Relaxed structures from a DFT study of CHCCHCHC adsorbed on Mo/Si-terminated tetragonal MoSi2(110)

They can include metastable forms and reference structures, such as a clean host or a free molecule. Learned potentials proposed many of the starting structures, and made any amorphous part.

A slab (C5H3Mo28Si56), relaxed in rev-vdW-DF2 with the first 42 atoms held:
92
Lattice="12.0174 0 0 -6.0044 10.4182 0 0 0 25" pbc="T T F"
Si 10.746 0.245 6
Mo 8.155 0.744 6
Si 5.564 1.243 6
Si 3.021 1.733 6
Mo 0.43 2.232 6
Si 9.857 2.732 6
Si 7.314 3.222 6
Mo 4.723 3.721 6
Si 2.132 4.22 6
Si -0.411 4.71 6
Mo -3.002 5.209 6
Si 6.424 5.708 6
Si 3.881 6.198 6
Mo 1.29 6.697 6
Si -1.301 7.197 6
Si -3.844 7.686 6
Mo 5.583 8.186 6
Si 2.992 8.685 6
Si 0.449 9.175 6
Mo -2.142 9.674 6
Si -4.733 10.173 6
Mo 0 0 8.274
Si 9.426 0.499 8.274
Si 6.884 0.989 8.274
Mo 4.293 1.488 8.274
Si 1.702 1.988 8.274
Si -0.841 2.477 8.274
Mo 8.585 2.977 8.274
Si 5.994 3.476 8.274
Si 3.451 3.966 8.274
Mo 0.86 4.465 8.274
Si -1.731 4.964 8.274
Si 7.744 5.454 8.274
Mo 5.153 5.953 8.274
Si 2.562 6.452 8.274
Si 0.019 6.942 8.274
Mo -2.572 7.441 8.274
Si 6.854 7.941 8.274
Si 4.312 8.431 8.274
Mo 1.721 8.93 8.274
Si -0.871 9.429 8.274
Si -3.413 9.919 8.274
Si 10.751 0.246 10.545
Si 5.553 1.263 10.529
Si 3.003 1.745 10.545
Mo 0.432 2.223 10.495
Mo 4.727 3.732 10.508
Si -0.417 4.691 10.549
Mo -2.995 5.222 10.506
Mo 1.288 6.698 10.528
Mo 5.585 8.185 10.513
Mo -2.139 9.667 10.531
Mo 8.161 0.75 10.598
Si 9.857 2.735 10.58
Si 7.325 3.24 10.593
Si 2.143 4.216 10.551
Si 6.426 5.711 10.555
Si 3.873 6.201 10.575
Si -1.296 7.196 10.584
Si -3.845 7.683 10.581
Si 3.001 8.672 10.575
Si 0.452 9.181 10.584
Si -4.721 10.165 10.564
Mo 4.24 1.515 12.682
Mo 0.891 4.432 12.688
Mo 5.166 5.962 12.71
Mo -5.999 10.415 12.691
Si 1.671 1.965 12.825
Si -0.77 2.481 12.805
Mo 8.58 2.978 12.785
Si 5.951 3.501 12.838
Si 3.469 3.992 12.82
Si -1.771 4.908 12.836
Si 7.759 5.454 12.785
Si -0.033 6.67 12.776
Mo -2.559 7.402 12.759
Si 6.832 7.944 12.818
Si 4.316 8.409 12.838
Mo 1.71 8.916 12.789
Si -0.983 9.623 12.785
Si 9.549 0.431 12.857
Si 6.703 1.092 12.852
Si 2.542 6.442 12.861
Si -3.441 9.922 12.88
C -0.278 8.241 13.778
C 7.566 0.335 14.322
C 8.691 1.313 14.312
C 0.699 8.406 14.839
C 1.494 9.563 15.088
H 9.252 1.5 15.242
H 0.943 7.531 15.451
H 2.26 9.44 15.865

A slab (C5H3Mo28Si56), relaxed in rev-vdW-DF2 with the first 42 atoms held:
92
Lattice="12.0174 0 0 -6.0044 10.4182 0 0 0 25" pbc="T T F"
Si 10.746 0.245 6
Mo 8.155 0.744 6
Si 5.564 1.243 6
Si 3.021 1.733 6
Mo 0.43 2.232 6
Si 9.857 2.732 6
Si 7.314 3.222 6
Mo 4.723 3.721 6
Si 2.132 4.22 6
Si -0.411 4.71 6
Mo -3.002 5.209 6
Si 6.424 5.708 6
Si 3.881 6.198 6
Mo 1.29 6.697 6
Si -1.301 7.197 6
Si -3.844 7.686 6
Mo 5.583 8.186 6
Si 2.992 8.685 6
Si 0.449 9.175 6
Mo -2.142 9.674 6
Si -4.733 10.173 6
Mo 0 0 8.274
Si 9.426 0.499 8.274
Si 6.884 0.989 8.274
Mo 4.293 1.488 8.274
Si 1.702 1.988 8.274
Si -0.841 2.477 8.274
Mo 8.585 2.977 8.274
Si 5.994 3.476 8.274
Si 3.451 3.966 8.274
Mo 0.86 4.465 8.274
Si -1.731 4.964 8.274
Si 7.744 5.454 8.274
Mo 5.153 5.953 8.274
Si 2.562 6.452 8.274
Si 0.019 6.942 8.274
Mo -2.572 7.441 8.274
Si 6.854 7.941 8.274
Si 4.312 8.431 8.274
Mo 1.721 8.93 8.274
Si -0.871 9.429 8.274
Si -3.413 9.919 8.274
Mo 8.171 0.74 10.531
Si 5.538 1.249 10.509
Mo 0.425 2.244 10.515
Mo 4.723 3.726 10.511
Mo 9.013 5.207 10.494
Mo 1.286 6.688 10.491
Mo 5.586 8.184 10.526
Si 10.754 0.244 10.561
Si 3.006 1.742 10.592
Si 9.859 2.732 10.58
Si 7.317 3.235 10.566
Si 2.133 4.225 10.561
Si -0.417 4.713 10.553
Si 6.43 5.713 10.562
Si 3.879 6.201 10.557
Si -1.301 7.187 10.564
Si -3.85 7.687 10.581
Si 3.006 8.672 10.569
Si 0.454 9.177 10.56
Mo -2.143 9.693 10.606
Si -4.728 10.184 10.593
Si 6.801 1.06 12.635
Mo 0.001 0.028 12.733
Mo 8.583 2.976 12.732
Mo 0.859 4.49 12.706
Mo 5.145 5.943 12.708
Mo -2.58 7.363 12.706
Mo 1.738 8.921 12.705
Mo 4.316 1.56 12.777
Si 1.657 2.007 12.823
Si -0.815 2.485 12.84
Si 5.971 3.507 12.822
Si 3.46 3.976 12.805
Si -1.759 4.924 12.778
Si 7.761 5.416 12.788
Si 2.538 6.469 12.775
Si 0.047 6.917 12.799
Si 9.471 0.47 12.944
Si 6.814 7.927 12.865
Si 4.359 8.436 12.851
Si -0.798 9.278 12.875
Si -3.506 9.816 13.049
C 7.909 0.506 14.014
C 3.484 0.246 14.431
C -1.115 10.404 14.388
C 7.265 0.294 15.288
H 2.988 0.753 15.271
C 5.89 0.157 15.432
H 7.864 0.297 16.206
H 5.508 0.098 16.458

A slab (C5H3Mo28Si56), relaxed in rev-vdW-DF2 with the first 42 atoms held:
92
Lattice="12.0174 0 0 -6.0044 10.4182 0 0 0 25" pbc="T T F"
Si 10.746 0.245 6
Mo 8.155 0.744 6
Si 5.564 1.243 6
Si 3.021 1.733 6
Mo 0.43 2.232 6
Si 9.857 2.732 6
Si 7.314 3.222 6
Mo 4.723 3.721 6
Si 2.132 4.22 6
Si -0.411 4.71 6
Mo -3.002 5.209 6
Si 6.424 5.708 6
Si 3.881 6.198 6
Mo 1.29 6.697 6
Si -1.301 7.197 6
Si -3.844 7.686 6
Mo 5.583 8.186 6
Si 2.992 8.685 6
Si 0.449 9.175 6
Mo -2.142 9.674 6
Si -4.733 10.173 6
Mo 0 0 8.274
Si 9.426 0.499 8.274
Si 6.884 0.989 8.274
Mo 4.293 1.488 8.274
Si 1.702 1.988 8.274
Si -0.841 2.477 8.274
Mo 8.585 2.977 8.274
Si 5.994 3.476 8.274
Si 3.451 3.966 8.274
Mo 0.86 4.465 8.274
Si -1.731 4.964 8.274
Si 7.744 5.454 8.274
Mo 5.153 5.953 8.274
Si 2.562 6.452 8.274
Si 0.019 6.942 8.274
Mo -2.572 7.441 8.274
Si 6.854 7.941 8.274
Si 4.312 8.431 8.274
Mo 1.721 8.93 8.274
Si -0.871 9.429 8.274
Si -3.413 9.919 8.274
Mo 8.16 0.753 10.509
Mo 0.418 2.22 10.541
Mo 4.728 3.712 10.497
Mo 9.012 5.207 10.506
Si -3.852 7.697 10.543
Mo 5.58 8.17 10.506
Mo -2.139 9.688 10.504
Si 10.739 0.222 10.559
Si 5.572 1.242 10.559
Si 3.013 1.737 10.571
Si 9.869 2.722 10.588
Si 7.322 3.221 10.562
Si 2.126 4.211 10.579
Si -0.411 4.707 10.558
Si 6.436 5.699 10.565
Si 3.878 6.181 10.569
Mo 1.294 6.682 10.613
Si -1.293 7.215 10.555
Si 2.995 8.679 10.571
Si 0.451 9.185 10.574
Si -4.728 10.159 10.553
Mo 4.306 1.514 12.71
Mo 8.635 2.982 12.744
Si -1.76 5.179 12.685
Mo 5.169 5.905 12.699
Mo -2.6 7.486 12.681
Mo 1.73 9.007 12.705
Mo 6.035 10.351 12.702
Si 9.416 0.476 12.822
Si 6.916 1.039 12.813
Si 6.021 3.449 12.773
Si 3.456 3.97 12.762
Mo 0.804 4.435 12.767
Si 6.848 7.89 12.801
Si 4.339 8.438 12.828
Si -0.889 9.472 12.82
Si -3.397 9.956 12.802
Si 1.711 1.964 12.873
Si -0.794 2.234 12.884
Si 7.755 5.478 12.869
Si 2.692 6.549 12.971
Si -0.062 7.089 13.038
C -1.308 3.742 13.793
C 1.843 5.691 14.404
C 0.448 5.896 14.458
C -1.246 4.258 15.185
H 2.393 5.124 15.169
C -0.455 5.318 15.475
H -1.909 3.832 15.947
H -0.476 5.768 16.474

A slab (C5H3Mo28Si56), relaxed in rev-vdW-DF2 with the first 42 atoms held:
92
Lattice="12.0174 0 0 -6.0044 10.4182 0 0 0 25" pbc="T T F"
Si 10.746 0.245 6
Mo 8.155 0.744 6
Si 5.564 1.243 6
Si 3.021 1.733 6
Mo 0.43 2.232 6
Si 9.857 2.732 6
Si 7.314 3.222 6
Mo 4.723 3.721 6
Si 2.132 4.22 6
Si -0.411 4.71 6
Mo -3.002 5.209 6
Si 6.424 5.708 6
Si 3.881 6.198 6
Mo 1.29 6.697 6
Si -1.301 7.197 6
Si -3.844 7.686 6
Mo 5.583 8.186 6
Si 2.992 8.685 6
Si 0.449 9.175 6
Mo -2.142 9.674 6
Si -4.733 10.173 6
Mo 0 0 8.274
Si 9.426 0.499 8.274
Si 6.884 0.989 8.274
Mo 4.293 1.488 8.274
Si 1.702 1.988 8.274
Si -0.841 2.477 8.274
Mo 8.585 2.977 8.274
Si 5.994 3.476 8.274
Si 3.451 3.966 8.274
Mo 0.86 4.465 8.274
Si -1.731 4.964 8.274
Si 7.744 5.454 8.274
Mo 5.153 5.953 8.274
Si 2.562 6.452 8.274
Si 0.019 6.942 8.274
Mo -2.572 7.441 8.274
Si 6.854 7.941 8.274
Si 4.312 8.431 8.274
Mo 1.721 8.93 8.274
Si -0.871 9.429 8.274
Si -3.413 9.919 8.274
Mo 8.154 0.731 10.508
Mo 0.437 2.248 10.511
Mo 4.729 3.73 10.519
Mo 9.001 5.184 10.521
Mo 1.29 6.7 10.518
Si -3.858 7.672 10.543
Mo 5.58 8.182 10.519
Si -4.743 10.197 10.518
Si 10.736 0.256 10.556
Si 5.56 1.244 10.586
Si 3.031 1.754 10.587
Si 9.866 2.72 10.557
Si 7.309 3.202 10.561
Si 2.139 4.229 10.56
Si -0.419 4.713 10.567
Si 6.439 5.696 10.603
Si 3.891 6.197 10.585
Si -1.308 7.187 10.558
Si 2.999 8.678 10.575
Si 0.456 9.174 10.55
Mo -2.139 9.681 10.579
Mo -0.014 0.036 12.687
Mo 8.612 2.924 12.7
Mo 0.877 4.501 12.706
Mo -2.624 7.462 12.704
Si 6.753 8.123 12.744
Mo 1.72 8.922 12.716
Si 9.414 0.462 12.821
Si 6.929 0.985 12.821
Mo 4.276 1.473 12.771
Si 1.65 2.034 12.844
Si -0.813 2.517 12.832
Si 5.98 3.431 12.839
Si 3.484 3.975 12.807
Si -1.729 4.957 12.841
Mo 5.203 5.934 12.765
Si 2.567 6.454 12.82
Si -0.004 6.952 12.804
Si -3.497 10.003 12.793
Si 7.809 5.231 12.902
Si 4.307 8.444 12.889
Si -0.774 9.365 12.9
C 7.416 6.769 13.853
C -1.926 10.04 14.339
C -2.71 8.812 14.366
C 7.566 7.317 15.21
H 4.249 0.194 15.266
C -3.547 8.325 15.445
H 6.888 6.998 16.008
H -3.497 8.793 16.436

A slab (C5H3Mo28Si56), relaxed in rev-vdW-DF2 with the first 42 atoms held:
92
Lattice="12.0174 0 0 -6.0044 10.4182 0 0 0 25" pbc="T T F"
Si 10.746 0.245 6
Mo 8.155 0.744 6
Si 5.564 1.243 6
Si 3.021 1.733 6
Mo 0.43 2.232 6
Si 9.857 2.732 6
Si 7.314 3.222 6
Mo 4.723 3.721 6
Si 2.132 4.22 6
Si -0.411 4.71 6
Mo -3.002 5.209 6
Si 6.424 5.708 6
Si 3.881 6.198 6
Mo 1.29 6.697 6
Si -1.301 7.197 6
Si -3.844 7.686 6
Mo 5.583 8.186 6
Si 2.992 8.685 6
Si 0.449 9.175 6
Mo -2.142 9.674 6
Si -4.733 10.173 6
Mo 0 0 8.274
Si 9.426 0.499 8.274
Si 6.884 0.989 8.274
Mo 4.293 1.488 8.274
Si 1.702 1.988 8.274
Si -0.841 2.477 8.274
Mo 8.585 2.977 8.274
Si 5.994 3.476 8.274
Si 3.451 3.966 8.274
Mo 0.86 4.465 8.274
Si -1.731 4.964 8.274
Si 7.744 5.454 8.274
Mo 5.153 5.953 8.274
Si 2.562 6.452 8.274
Si 0.019 6.942 8.274
Mo -2.572 7.441 8.274
Si 6.854 7.941 8.274
Si 4.312 8.431 8.274
Mo 1.721 8.93 8.274
Si -0.871 9.429 8.274
Si -3.413 9.919 8.274
Mo 8.158 0.727 10.521
Mo 0.428 2.221 10.535
Mo 4.724 3.723 10.52
Mo 9.003 5.212 10.546
Mo 1.285 6.701 10.505
Si -3.827 7.677 10.54
Mo 5.59 8.203 10.541
Mo -2.139 9.677 10.523
Si -4.718 10.205 10.531
Si 10.743 0.248 10.575
Si 5.569 1.242 10.567
Si 3.025 1.749 10.562
Si 9.861 2.727 10.562
Si 7.313 3.201 10.566
Si 2.133 4.225 10.562
Si -0.421 4.713 10.574
Si 6.43 5.693 10.592
Si 3.881 6.189 10.564
Si -1.3 7.193 10.577
Si 2.989 8.679 10.555
Si 0.444 9.172 10.56
Si 6.925 8.176 12.644
Mo 4.285 1.501 12.703
Mo 8.612 2.927 12.71
Mo 0.862 4.476 12.703
Mo 5.18 5.951 12.743
Mo -2.604 7.475 12.734
Mo 1.724 8.901 12.701
Si 9.383 0.493 12.82
Si 1.7 2.076 12.828
Si -0.814 2.53 12.844
Si 3.489 3.98 12.841
Si 2.534 6.42 12.808
Si 0.024 6.944 12.804
Si 4.225 8.328 12.798
Si -0.87 9.427 12.842
Si -3.29 9.948 12.828
Si 6.905 0.975 12.851
Si 5.974 3.441 12.852
Si -1.734 4.957 12.895
Si 7.778 5.218 12.87
Mo 6.005 10.406 12.935
C 7.252 6.75 13.768
C 6.311 9.388 14.838
C -0.04 0.254 14.973
C 7.104 7.053 15.174
C 6.671 8.277 15.649
H -0.183 0.935 15.816
H 7.358 6.277 15.907
H 6.603 8.417 16.733
